Relaxed structures from a DFT study of Ni on Si's site at the C core of the basal 30° Shockley partial in SiC (P63mc)

They can include metastable forms and reference structures, such as a clean host or a free molecule. Learned potentials proposed many of the starting structures, and made any amorphous part.

The defect in the dipole's cell (C448NiSi447, charge -2, net moment 2 μB), relaxed in r2SCAN:
896
Lattice="19.1785 -20.1684 -0.681 18.2296 20.1684 0.7312 0 0 12.3107" pbc="T T T"
Si 20.815 -2.199 0.13
C 15.396 -0.334 0.075
C 17.268 -17.957 0.193
Si 20.835 -17.332 0.198
C 20.898 -5.353 0.241
Si 19.103 -4.727 0.228
C 19.054 -2.834 0.155
C 24.433 -2.799 0.183
Si 15.484 -2.217 0.192
Si 26.208 -2.137 0.195
C 15.551 -15.435 0.286
C 20.885 -15.44 0.25
Si 19.113 -14.808 0.261
C 19.14 -12.913 0.292
C 24.5 -12.924 0.314
Si 15.584 -12.287 0.326
Si 20.925 -12.289 0.292
C 15.593 -10.406 0.326
C 20.932 -10.397 0.303
Si 17.369 -9.771 0.303
Si 22.714 -9.762 0.323
C 17.364 -7.882 0.285
C 22.706 -7.86 0.317
Si 15.583 -7.26 0.3
Si 20.918 -7.243 0.283
C 15.566 -5.383 0.273
Si 13.783 -4.759 0.32
Si 24.473 -4.696 0.277
C 13.75 -2.887 0.293
C 13.805 -12.905 0.366
C 10.257 -10.393 0.43
C 26.287 -10.402 0.383
Si 12.037 -9.773 0.378
Si 28.071 -9.77 0.448
C 12.034 -7.896 0.36
Si 10.254 -7.284 0.424
Si 26.285 -7.211 0.391
C 10.248 -5.421 0.435
C 26.281 -5.298 0.358
Si 10.251 -2.328 0.38
C 28.067 -7.854 0.476
Si 8.48 -4.784 0.506
Si 29.896 -4.699 0.543
C 31.674 -5.35 0.596
C 8.48 -2.914 0.554
C 29.941 -2.801 0.604
Si 8.655 0.237 0.634
C 3.219 -2.844 0.672
Si 5.002 -2.218 0.659
Si 31.754 -2.192 0.69
C 5.06 -0.324 0.765
C 31.88 -0.297 0.838
Si 3.321 0.314 0.786
Si 35.422 0.321 0.84
Si 30.142 0.344 0.911
C 3.42 2.205 0.876
Si 7.053 2.785 0.939
C 8.84 2.116 0.992
C 30.202 2.242 1.026
Si 33.739 2.845 0.962
C 7.087 4.688 0.996
Si 5.305 5.338 0.965
Si 7.113 7.859 1.039
Si 28.479 2.972 1.142
Si 10.697 5.288 1.113
Si 32.017 5.375 1.07
C 10.689 7.212 1.12
C 12.495 4.679 1.245
C 28.49 4.827 1.163
Si 26.709 5.421 1.24
C 26.708 7.297 1.233
Si 12.472 7.847 1.198
Si 28.487 7.906 1.174
C 12.464 9.754 1.212
Si 24.927 10.401 1.231
C 24.929 12.279 1.229
Si 12.473 12.922 1.247
C 24.999 2.253 1.314
Si 12.512 2.769 1.324
C 23.182 4.753 1.32
Si 16.07 5.341 1.315
Si 21.401 5.371 1.338
C 16.052 7.243 1.277
C 21.384 7.264 1.307
Si 17.825 7.872 1.299
Si 23.152 7.897 1.284
C 17.818 9.765 1.29
C 23.149 9.776 1.267
Si 14.247 10.387 1.258
Si 19.596 10.398 1.292
C 14.253 12.291 1.281
C 19.604 12.292 1.302
Si 17.828 12.914 1.309
Si 23.161 12.911 1.274
C 17.853 14.805 1.342
C 23.175 14.792 1.307
Si 16.083 15.438 1.34
Si 21.414 15.433 1.342
Si 25.072 0.353 1.434
C 14.335 2.184 1.408
C 19.706 2.216 1.422
Si 17.91 2.832 1.416
Si 23.221 2.865 1.368
C 17.864 4.725 1.351
C 16.132 17.334 1.402
Si 17.924 17.964 1.42
C 23.345 -0.297 1.523
Si 19.804 0.32 1.528
C 18.001 19.86 1.499
C 18.064 -0.322 1.566
Si 14.439 0.286 1.582
C 19.928 -17.958 1.723
Si 18.167 -17.328 1.741
C 16.399 -2.85 1.73
C 21.732 -2.823 1.692
Si 18.148 -2.209 1.682
Si 23.5 -2.181 1.686
C 12.659 -0.358 1.697
C 18.214 -15.439 1.795
Si 16.446 -14.805 1.825
Si 21.793 -14.815 1.798
C 21.817 -12.915 1.829
Si 18.251 -12.289 1.836
C 18.26 -10.403 1.841
Si 20.039 -9.767 1.839
C 14.696 -7.886 1.849
C 20.032 -7.872 1.824
Si 18.247 -7.251 1.816
C 18.228 -5.367 1.78
C 23.583 -5.334 1.818
Si 16.44 -4.737 1.792
Si 21.781 -4.717 1.774
C 27.208 -2.72 1.815
Si 12.831 -2.234 1.813
C 16.47 -12.914 1.856
Si 12.923 -12.274 1.916
Si 23.607 -12.294 1.851
C 12.928 -10.4 1.909
C 23.609 -10.395 1.868
Si 14.703 -9.771 1.869
Si 25.394 -9.76 1.913
C 25.388 -7.846 1.919
Si 12.914 -7.267 1.888
Si 23.598 -7.23 1.86
C 12.896 -5.392 1.875
Si 27.191 -4.654 1.903
Si 9.364 -9.773 1.979
C 9.362 -7.902 1.969
Si 7.591 -7.275 2.029
Si 28.966 -7.224 2.032
Si 11.118 -4.762 1.958
C 11.073 -2.854 1.98
C 7.597 -5.404 2.056
C 28.976 -5.316 2.05
Si 5.841 -4.748 2.113
Si 7.665 -2.258 2.132
Si 29.052 -2.159 2.144
Si 32.582 -4.723 2.16
C 5.872 -2.857 2.175
C 32.633 -2.824 2.228
Si 2.35 -2.207 2.222
C 7.803 -0.368 2.227
Si 34.433 -2.201 2.268
C 2.414 -0.312 2.303
Si 0.666 0.319 2.321
Si 6.02 0.287 2.293
Si 27.635 0.55 2.347
C 34.52 -0.306 2.368
Si 32.763 0.329 2.403
C 6.119 2.177 2.448
Si 4.345 2.82 2.432
C 29.274 -0.293 2.455
C 32.844 2.219 2.497
C 4.392 4.715 2.489
Si 9.782 2.72 2.613
Si 31.092 2.861 2.567
C 9.79 4.647 2.621
C 31.124 4.749 2.615
Si 8.003 5.306 2.557
C 8.007 7.223 2.583
Si 9.794 7.846 2.649
C 27.62 2.369 2.705
Si 29.369 5.419 2.695
C 29.376 7.294 2.705
C 9.786 9.757 2.677
Si 11.569 10.391 2.742
Si 25.851 2.918 2.823
C 25.827 4.791 2.797
Si 13.39 5.321 2.784
Si 24.052 5.397 2.843
C 13.375 7.231 2.752
C 18.721 7.255 2.845
C 24.043 7.281 2.82
Si 15.152 7.861 2.803
Si 20.491 7.883 2.844
Si 25.816 7.904 2.778
C 15.144 9.759 2.803
C 20.486 9.77 2.83
C 25.815 9.776 2.762
Si 16.924 10.392 2.827
Si 22.262 10.403 2.811
C 11.569 12.302 2.77
C 16.932 12.291 2.843
C 22.268 12.291 2.815
Si 15.153 12.914 2.83
Si 20.497 12.915 2.842
C 11.604 2.134 2.879
C 22.358 2.23 2.926
Si 15.231 2.816 2.934
Si 20.574 2.846 2.946
C 15.19 4.712 2.856
C 20.527 4.736 2.889
Si 18.741 5.358 2.882
C 15.179 14.808 2.863
C 20.517 14.802 2.875
Si 18.751 15.436 2.891
C 18.795 17.33 2.95
C 26.055 -0.246 2.988
Si 22.446 0.335 3.042
C 17.038 2.205 2.965
C 15.409 -0.337 3.118
C 20.705 -0.311 3.086
Si 17.148 0.307 3.078
C 19.055 -2.835 3.235
Si 20.814 -2.198 3.21
C 17.268 -17.957 3.271
Si 20.837 -17.333 3.273
C 20.886 -15.441 3.328
Si 19.114 -14.809 3.338
C 15.566 -5.38 3.348
C 20.898 -5.354 3.32
Si 19.104 -4.727 3.307
C 13.748 -2.873 3.339
C 24.45 -2.786 3.26
Si 15.492 -2.222 3.256
Si 26.236 -2.117 3.279
Si 11.798 0.246 3.283
C 15.552 -15.435 3.364
C 13.806 -12.905 3.443
C 19.14 -12.914 3.369
C 24.498 -12.922 3.392
Si 15.585 -12.287 3.403
Si 20.926 -12.289 3.369
C 15.593 -10.406 3.402
C 20.932 -10.398 3.38
Si 17.369 -9.771 3.38
Si 22.714 -9.763 3.401
C 12.033 -7.898 3.439
C 17.364 -7.881 3.361
C 22.706 -7.862 3.395
Si 15.582 -7.259 3.378
Si 20.918 -7.243 3.362
C 26.283 -5.298 3.434
Si 13.783 -4.756 3.389
Si 24.479 -4.689 3.354
C 10.256 -10.392 3.509
C 26.287 -10.401 3.46
Si 12.037 -9.774 3.455
Si 28.071 -9.769 3.526
Si 10.254 -7.285 3.494
Si 26.286 -7.211 3.467
C 10.249 -5.421 3.505
C 28.067 -7.853 3.552
Si 8.48 -4.788 3.595
Si 29.894 -4.7 3.625
Si 10.236 -2.317 3.615
C 31.673 -5.35 3.675
C 8.475 -2.919 3.66
C 3.219 -2.844 3.745
C 29.936 -2.803 3.694
Si 5.003 -2.219 3.731
Si 31.749 -2.187 3.775
C 5.077 -0.325 3.808
Si 3.329 0.313 3.844
C 31.86 -0.293 3.934
Si 8.594 0.26 3.858
Si 35.423 0.321 3.919
Si 30.102 0.352 4.006
C 3.424 2.204 3.951
Si 7.04 2.8 4.024
Si 33.74 2.846 4.04
Si 5.302 5.342 4.043
C 8.81 2.139 4.083
C 30.205 2.24 4.11
C 7.08 4.697 4.075
Si 32.018 5.375 4.148
Si 7.113 7.859 4.117
C 10.219 -0.508 4.162
Si 28.474 2.928 4.229
C 28.486 4.802 4.245
Si 10.7 5.293 4.191
C 10.69 7.215 4.196
C 12.503 4.692 4.315
Si 26.711 5.415 4.319
C 26.709 7.294 4.31
Si 12.473 7.851 4.275
Si 28.486 7.907 4.253
C 12.464 9.756 4.289
C 23.149 9.776 4.345
Si 14.248 10.388 4.336
Si 24.927 10.401 4.308
C 24.929 12.28 4.307
Si 12.472 12.922 4.324
C 24.999 2.262 4.388
Si 12.533 2.79 4.41
Si 23.222 2.866 4.444
C 17.865 4.725 4.428
C 23.181 4.754 4.397
Si 16.071 5.344 4.395
Si 21.401 5.372 4.416
C 16.052 7.246 4.354
C 21.383 7.265 4.385
Si 17.825 7.873 4.377
Si 23.152 7.897 4.361
C 17.818 9.765 4.368
Si 19.596 10.398 4.37
C 14.253 12.292 4.359
C 19.604 12.292 4.38
Si 17.829 12.914 4.387
Si 23.161 12.911 4.351
C 17.854 14.805 4.42
C 23.175 14.792 4.382
Si 16.083 15.438 4.418
Si 21.413 15.433 4.418
Si 25.112 0.37 4.496
C 14.359 2.192 4.48
C 19.706 2.216 4.5
Si 17.911 2.833 4.496
C 16.133 17.334 4.48
Si 17.924 17.964 4.499
C 18.054 -0.32 4.643
C 23.365 -0.288 4.584
Si 14.538 0.292 4.65
Si 19.799 0.319 4.606
C 18.001 19.859 4.58
C 12.849 -0.365 4.723
C 19.932 -17.96 4.8
Si 18.168 -17.33 4.819
C 16.39 -2.845 4.807
C 21.736 -2.819 4.767
Si 18.143 -2.207 4.759
Si 23.505 -2.173 4.759
C 18.215 -15.44 4.872
Si 16.446 -14.805 4.903
Si 21.791 -14.811 4.877
C 16.47 -12.913 4.934
C 21.816 -12.913 4.907
Si 18.252 -12.289 4.913
Si 23.607 -12.294 4.929
C 18.259 -10.403 4.918
C 23.61 -10.395 4.947
Si 14.707 -9.775 4.946
Si 20.038 -9.767 4.916
C 14.706 -7.896 4.926
C 20.03 -7.872 4.902
Si 18.245 -7.251 4.895
Si 23.598 -7.229 4.936
C 12.929 -5.422 4.95
C 18.225 -5.365 4.858
C 23.584 -5.334 4.892
Si 16.435 -4.734 4.872
Si 21.783 -4.715 4.85
C 27.199 -2.73 4.896
Si 12.881 -2.252 4.889
Si 12.924 -12.273 4.993
C 12.929 -10.399 4.987
Si 25.394 -9.759 4.99
C 9.365 -7.892 5.049
C 25.389 -7.845 4.996
Si 12.93 -7.282 4.965
Si 11.157 -4.831 5.031
Si 27.189 -4.657 4.981
C 11.172 -3.005 5.039
Si 9.366 -9.768 5.058
Si 7.59 -7.274 5.109
Si 28.965 -7.226 5.11
C 7.592 -5.405 5.136
C 28.974 -5.32 5.129
Si 5.834 -4.752 5.192
Si 32.584 -4.724 5.237
Si 7.611 -2.246 5.215
Si 29.022 -2.148 5.223
C 5.846 -2.868 5.253
C 32.637 -2.828 5.304
Si 2.358 -2.208 5.301
Si 34.435 -2.201 5.345
C 7.62 -0.356 5.318
C 2.437 -0.312 5.379
C 34.526 -0.306 5.443
Si 0.677 0.318 5.399
Si 5.937 0.304 5.382
C 29.162 -0.262 5.516
Si 32.774 0.331 5.472
C 6.098 2.191 5.527
Si 4.337 2.831 5.512
C 32.848 2.221 5.574
Si 31.096 2.864 5.641
C 4.386 4.722 5.566
Si 8.006 5.308 5.636
Si 9.809 2.734 5.685
C 9.796 4.657 5.697
C 31.126 4.751 5.692
C 8.007 7.225 5.661
Si 9.794 7.848 5.728
C 27.591 2.373 5.778
Si 29.371 5.421 5.764
C 13.376 7.238 5.828
C 29.377 7.296 5.779
C 9.786 9.759 5.754
C 25.816 9.778 5.839
Si 11.57 10.391 5.82
C 11.57 12.302 5.848
C 10.257 -0.504 5.899
C 11.641 2.158 5.929
Si 25.836 2.929 5.898
C 15.19 4.717 5.935
C 25.821 4.798 5.877
Si 13.391 5.331 5.867
Si 24.049 5.401 5.921
C 18.721 7.255 5.923
C 24.041 7.284 5.898
Si 15.152 7.864 5.882
Si 20.491 7.883 5.922
Si 25.817 7.905 5.855
C 15.145 9.761 5.881
C 20.486 9.77 5.907
Si 16.925 10.393 5.905
Si 22.262 10.403 5.889
C 16.933 12.291 5.921
C 22.269 12.292 5.893
Si 15.154 12.914 5.908
Si 20.497 12.916 5.92
C 15.18 14.807 5.941
C 25.949 -0.284 6.045
C 17.04 2.209 6.046
C 22.361 2.23 6.004
Si 15.229 2.821 6.021
Si 20.575 2.846 6.025
C 20.528 4.736 5.966
Si 18.741 5.358 5.961
C 20.519 14.803 5.953
Si 18.753 15.437 5.969
C 18.799 17.332 6.028
Si 22.456 0.336 6.111
Si 27.59 0.554 6.141
C 15.422 -0.325 6.218
C 20.71 -0.31 6.162
Si 11.901 0.26 6.208
Si 17.15 0.311 6.171
C 17.269 -17.957 6.349
C 19.055 -2.833 6.311
C 24.433 -2.799 6.339
Si 15.489 -2.211 6.344
Si 20.815 -2.198 6.286
Si 20.838 -17.333 6.353
C 15.551 -15.435 6.442
C 20.886 -15.442 6.406
Si 19.114 -14.809 6.416
C 19.14 -12.914 6.447
Si 20.926 -12.289 6.448
C 17.363 -7.881 6.44
Si 20.918 -7.242 6.439
C 15.565 -5.379 6.428
C 20.898 -5.353 6.396
Si 19.103 -4.726 6.384
Si 24.473 -4.695 6.432
C 13.75 -2.869 6.433
Si 26.208 -2.136 6.351
C 13.805 -12.905 6.521
C 24.499 -12.924 6.469
Si 15.584 -12.287 6.482
C 15.593 -10.405 6.482
C 20.932 -10.398 6.458
C 26.287 -10.399 6.537
Si 12.037 -9.771 6.535
Si 17.369 -9.771 6.458
Si 22.714 -9.762 6.478
C 12.034 -7.894 6.516
C 22.707 -7.86 6.472
Si 15.582 -7.257 6.456
Si 26.285 -7.211 6.546
C 26.281 -5.298 6.513
Si 13.783 -4.745 6.471
Si 10.265 -2.299 6.516
C 10.257 -10.392 6.586
Si 28.072 -9.769 6.604
C 28.067 -7.853 6.631
Si 10.255 -7.277 6.581
C 10.253 -5.41 6.59
Si 8.486 -4.776 6.662
Si 29.896 -4.699 6.698
C 8.493 -2.903 6.704
C 31.674 -5.35 6.752
C 3.222 -2.843 6.828
C 29.94 -2.801 6.759
Si 5.007 -2.218 6.817
Si 31.754 -2.192 6.846
Si 8.693 0.253 6.769
C 5.079 -0.325 6.919
Si 3.333 0.313 6.941
C 31.88 -0.297 6.993
Si 35.422 0.321 6.995
C 3.425 2.204 7.032
Si 30.142 0.344 7.066
C 8.842 2.123 7.139
Si 7.059 2.786 7.094
Si 33.74 2.845 7.118
Si 5.306 5.337 7.12
C 30.202 2.242 7.181
C 7.086 4.69 7.15
Si 32.017 5.375 7.226
Si 7.112 7.862 7.195
Si 28.479 2.972 7.297
C 28.49 4.827 7.319
Si 10.698 5.297 7.275
C 10.688 7.22 7.274
Si 28.487 7.906 7.33
C 12.501 4.707 7.387
Si 26.709 5.421 7.396
C 16.051 7.247 7.433
C 26.708 7.297 7.388
Si 12.473 7.849 7.355
Si 23.152 7.897 7.439
C 12.465 9.756 7.368
C 17.818 9.765 7.446
C 23.149 9.776 7.423
Si 14.248 10.388 7.414
Si 19.596 10.398 7.448
Si 24.927 10.401 7.386
C 14.254 12.292 7.436
C 24.929 12.279 7.384
Si 12.473 12.922 7.402
Si 23.161 12.911 7.43
C 24.998 2.253 7.469
Si 12.508 2.795 7.497
Si 23.221 2.865 7.525
C 17.864 4.726 7.507
C 23.182 4.753 7.475
Si 16.069 5.344 7.476
Si 21.401 5.371 7.495
C 21.383 7.264 7.463
Si 17.824 7.873 7.456
C 19.604 12.293 7.457
Si 17.828 12.915 7.465
C 17.853 14.805 7.497
C 23.176 14.792 7.464
Si 16.083 15.438 7.496
Si 21.414 15.433 7.498
Si 25.072 0.353 7.591
C 14.343 2.201 7.558
C 19.707 2.216 7.578
Si 17.91 2.833 7.576
C 16.132 17.334 7.557
Si 17.924 17.964 7.576
C 12.739 -0.34 7.745
C 18.061 -0.32 7.725
C 23.344 -0.297 7.679
Si 14.441 0.299 7.726
Si 19.802 0.32 7.686
C 18.001 19.859 7.655
C 21.731 -2.822 7.848
Si 18.144 -2.207 7.838
Si 23.499 -2.181 7.842
C 19.93 -17.959 7.878
Si 18.168 -17.329 7.896
C 18.214 -15.439 7.95
C 18.227 -5.365 7.935
Si 16.438 -4.734 7.948
Si 21.781 -4.716 7.929
C 16.396 -2.846 7.885
Si 16.446 -14.805 7.98
Si 21.795 -14.816 7.954
C 16.471 -12.914 8.011
C 21.817 -12.915 7.984
Si 18.252 -12.289 7.991
Si 23.607 -12.293 8.006
C 18.26 -10.402 7.996
C 23.609 -10.394 8.024
Si 14.702 -9.768 8.024
Si 20.039 -9.766 7.994
C 14.695 -7.882 8.004
C 20.031 -7.872 7.979
Si 12.913 -7.257 8.042
Si 18.247 -7.25 7.972
Si 23.597 -7.229 8.016
C 12.895 -5.379 8.026
C 23.583 -5.333 7.974
C 27.208 -2.72 7.971
Si 12.829 -2.168 7.968
Si 12.924 -12.273 8.071
C 12.928 -10.399 8.064
Si 9.365 -9.771 8.134
Si 25.394 -9.759 8.068
C 9.363 -7.899 8.123
C 25.388 -7.846 8.074
Si 11.12 -4.731 8.113
Si 27.191 -4.654 8.058
C 11.072 -2.812 8.13
Si 7.592 -7.271 8.183
Si 28.966 -7.225 8.188
C 7.601 -5.402 8.209
C 28.976 -5.317 8.206
Si 5.846 -4.745 8.269
Si 32.582 -4.723 8.315
C 5.881 -2.853 8.329
Si 7.683 -2.253 8.293
Si 29.052 -2.159 8.299
C 32.633 -2.825 8.384
Si 2.352 -2.207 8.377
Si 34.433 -2.201 8.424
C 7.847 -0.364 8.379
C 2.419 -0.313 8.455
C 34.52 -0.306 8.523
Si 0.669 0.319 8.475
Si 6.047 0.288 8.45
Si 27.635 0.55 8.502
C 29.274 -0.293 8.611
Si 32.763 0.329 8.559
C 6.126 2.178 8.602
Si 4.351 2.819 8.588
C 4.393 4.715 8.644
C 32.844 2.219 8.652
Si 31.092 2.861 8.722
Si 8.002 5.314 8.713
C 8.002 7.231 8.739
Si 9.806 2.725 8.767
C 9.775 4.665 8.773
C 31.125 4.749 8.771
Si 9.793 7.846 8.806
C 9.786 9.758 8.833
C 27.62 2.369 8.86
Si 13.384 5.318 8.947
Si 29.369 5.419 8.85
C 13.374 7.232 8.91
C 29.376 7.295 8.86
Si 25.817 7.905 8.933
C 25.816 9.777 8.917
Si 11.57 10.39 8.898
C 11.57 12.302 8.926
C 11.585 2.22 8.981
Si 25.851 2.918 8.979
C 15.188 4.712 9.014
C 20.526 4.736 9.045
C 25.827 4.791 8.953
Si 18.74 5.358 9.04
Si 24.052 5.397 8.999
C 18.72 7.255 9.001
C 24.043 7.282 8.976
Si 15.15 7.861 8.961
Si 20.491 7.883 8.999
C 15.144 9.759 8.959
C 20.486 9.77 8.985
Si 16.924 10.392 8.983
Si 22.262 10.403 8.967
C 16.932 12.291 8.998
C 22.268 12.291 8.971
Si 15.153 12.914 8.986
Si 20.497 12.916 8.998
C 15.179 14.808 9.018
C 20.518 14.802 9.03
Si 18.752 15.436 9.046
C 26.055 -0.246 9.144
C 17.035 2.205 9.122
C 22.356 2.23 9.083
Si 15.22 2.811 9.093
Si 20.572 2.846 9.103
C 18.796 17.33 9.105
C 20.701 -0.311 9.244
Si 17.132 0.307 9.238
Si 22.443 0.335 9.199
C 15.398 -0.335 9.274
C 17.269 -17.957 9.426
Si 20.838 -17.333 9.428
C 19.052 -2.834 9.392
C 24.45 -2.786 9.415
Si 15.479 -2.215 9.411
Si 20.811 -2.198 9.366
Si 26.236 -2.117 9.434
Ni 11.67 0.189 9.403
C 15.552 -15.435 9.519
C 20.886 -15.441 9.483
Si 19.114 -14.809 9.493
C 19.14 -12.914 9.525
C 24.497 -12.92 9.547
Si 20.926 -12.289 9.525
C 20.932 -10.398 9.535
Si 17.369 -9.77 9.535
C 17.362 -7.88 9.516
Si 15.581 -7.256 9.533
Si 20.917 -7.243 9.517
C 15.563 -5.377 9.502
C 20.897 -5.353 9.476
Si 13.78 -4.743 9.54
Si 19.102 -4.726 9.462
Si 24.479 -4.689 9.509
C 13.74 -2.865 9.491
C 13.806 -12.905 9.598
Si 15.585 -12.287 9.557
C 15.593 -10.405 9.556
C 26.287 -10.4 9.617
Si 12.037 -9.771 9.61
Si 22.714 -9.763 9.556
C 12.034 -7.894 9.592
C 22.706 -7.861 9.55
Si 10.255 -7.278 9.646
Si 26.286 -7.211 9.623
C 26.283 -5.298 9.589
C 10.257 -10.391 9.664
Si 28.071 -9.769 9.682
C 28.067 -7.853 9.708
C 10.251 -5.415 9.656
Si 8.484 -4.78 9.749
C 31.673 -5.35 9.83
Si 29.894 -4.7 9.781
C 8.481 -2.92 9.815
C 29.936 -2.803 9.849
Si 10.245 -2.26 9.803
C 3.222 -2.843 9.899
Si 5.008 -2.217 9.886
Si 31.749 -2.187 9.93
C 5.081 -0.323 9.959
Si 3.333 0.313 9.996
Si 8.62 0.268 10.044
C 31.86 -0.293 10.089
Si 35.424 0.321 10.073
C 3.426 2.204 10.106
Si 30.102 0.352 10.161
C 8.808 2.152 10.238
Si 7.045 2.804 10.179
Si 33.74 2.846 10.195
C 7.077 4.702 10.23
Si 5.302 5.343 10.199
C 30.205 2.24 10.265
Si 10.703 5.284 10.342
Si 32.018 5.375 10.303
Si 7.111 7.861 10.273
Si 28.474 2.928 10.384
C 28.486 4.802 10.4
C 10.689 7.213 10.352
Si 12.472 7.846 10.433
Si 28.487 7.908 10.407
C 12.464 9.754 10.446
C 10.154 -0.536 10.509
C 24.998 2.262 10.543
Si 12.496 2.728 10.512
C 12.501 4.676 10.475
Si 26.711 5.416 10.474
C 16.051 7.244 10.511
C 21.384 7.265 10.54
C 26.709 7.294 10.466
Si 17.824 7.872 10.533
Si 23.152 7.897 10.516
C 17.817 9.765 10.524
C 23.15 9.776 10.5
Si 14.247 10.387 10.492
Si 19.596 10.398 10.526
Si 24.927 10.402 10.463
C 14.253 12.291 10.514
C 19.604 12.292 10.535
C 24.93 12.281 10.46
Si 12.472 12.921 10.48
Si 17.828 12.914 10.543
Si 23.162 12.912 10.505
C 23.177 14.794 10.536
C 14.342 2.177 10.631
Si 23.222 2.866 10.599
C 17.862 4.724 10.585
C 23.182 4.754 10.552
Si 16.067 5.34 10.551
Si 21.401 5.372 10.571
C 17.854 14.805 10.575
Si 16.083 15.437 10.573
Si 21.415 15.434 10.573
C 16.133 17.334 10.635
C 23.364 -0.288 10.739
Si 25.112 0.37 10.651
C 19.703 2.215 10.657
Si 17.905 2.83 10.652
Si 17.925 17.964 10.654
C 18.002 19.859 10.733
C 18.042 -0.321 10.803
Si 14.474 0.276 10.792
Si 19.79 0.318 10.764
C 21.736 -2.82 10.922
Si 18.136 -2.208 10.916
Si 23.504 -2.173 10.914
C 19.932 -17.959 10.955
Si 18.168 -17.33 10.973
C 18.214 -15.44 11.028
Si 21.79 -14.81 11.032
Si 18.245 -7.25 11.049
C 18.223 -5.365 11.013
C 23.584 -5.334 11.048
Si 16.432 -4.734 11.026
Si 21.783 -4.715 11.006
C 16.383 -2.845 10.964
C 12.839 -0.429 10.965
Si 16.446 -14.805 11.058
C 16.47 -12.913 11.089
C 21.815 -12.912 11.063
Si 12.924 -12.273 11.148
Si 18.251 -12.289 11.068
Si 23.606 -12.293 11.085
C 12.929 -10.399 11.142
C 18.259 -10.402 11.073
C 23.609 -10.394 11.102
Si 14.707 -9.775 11.101
Si 20.038 -9.767 11.071
Si 25.394 -9.759 11.146
C 14.706 -7.896 11.081
C 20.03 -7.872 11.057
Si 12.93 -7.281 11.119
Si 23.598 -7.229 11.092
C 12.93 -5.422 11.105
Si 27.189 -4.658 11.136
C 27.199 -2.73 11.052
Si 12.873 -2.256 11.056
Si 9.366 -9.768 11.212
C 9.366 -7.892 11.201
C 25.388 -7.845 11.152
Si 11.154 -4.831 11.186
C 11.167 -3.016 11.212
Si 7.591 -7.274 11.262
Si 28.965 -7.226 11.266
C 7.592 -5.407 11.289
C 28.974 -5.32 11.284
Si 5.835 -4.75 11.346
Si 32.584 -4.724 11.392
C 5.847 -2.866 11.41
Si 7.616 -2.237 11.365
Si 29.023 -2.148 11.378
C 32.637 -2.827 11.459
Si 2.358 -2.207 11.454
Si 34.435 -2.201 11.5
C 2.435 -0.312 11.531
C 7.593 -0.346 11.489
Si 5.922 0.309 11.542
C 34.527 -0.306 11.598
Si 0.676 0.318 11.552
Si 32.774 0.331 11.627
C 29.162 -0.262 11.671
C 6.095 2.196 11.683
C 32.848 2.22 11.729
Si 4.335 2.834 11.667
C 4.384 4.725 11.722
Si 9.803 2.725 11.832
Si 31.096 2.864 11.796
C 31.126 4.751 11.847
Si 8.006 5.306 11.789
C 8.007 7.224 11.816
C 27.591 2.373 11.933
C 9.794 4.651 11.854
Si 29.371 5.421 11.919
C 29.377 7.296 11.934
Si 9.795 7.844 11.881
C 9.786 9.757 11.91
C 25.821 4.798 12.032
Si 13.383 5.31 12.015
C 13.373 7.227 11.989
Si 15.149 7.859 12.038
Si 25.817 7.906 12.01
C 15.143 9.758 12.037
C 25.816 9.778 11.994
Si 11.569 10.39 11.975
Si 22.262 10.404 12.044
C 11.569 12.301 12.004
C 22.269 12.292 12.048
C 11.625 2.14 12.091
Si 25.836 2.929 12.053
C 15.185 4.706 12.092
C 20.528 4.735 12.121
Si 18.741 5.357 12.115
Si 24.049 5.401 12.076
C 18.721 7.254 12.078
C 24.042 7.284 12.053
Si 20.491 7.883 12.077
C 20.486 9.77 12.063
Si 16.924 10.391 12.06
C 16.932 12.29 12.076
Si 15.153 12.913 12.063
Si 20.498 12.916 12.075
C 15.18 14.807 12.096
C 20.519 14.803 12.107
Si 18.753 15.437 12.124
C 10.209 -0.539 12.161
C 25.949 -0.284 12.2
C 17.031 2.204 12.203
C 22.36 2.23 12.159
Si 15.215 2.806 12.162
Si 20.574 2.845 12.179
C 18.798 17.332 12.182
C 20.709 -0.311 12.315
Si 11.85 0.24 12.328
Si 17.133 0.306 12.331
Si 22.455 0.335 12.265
Si 27.59 0.554 12.296
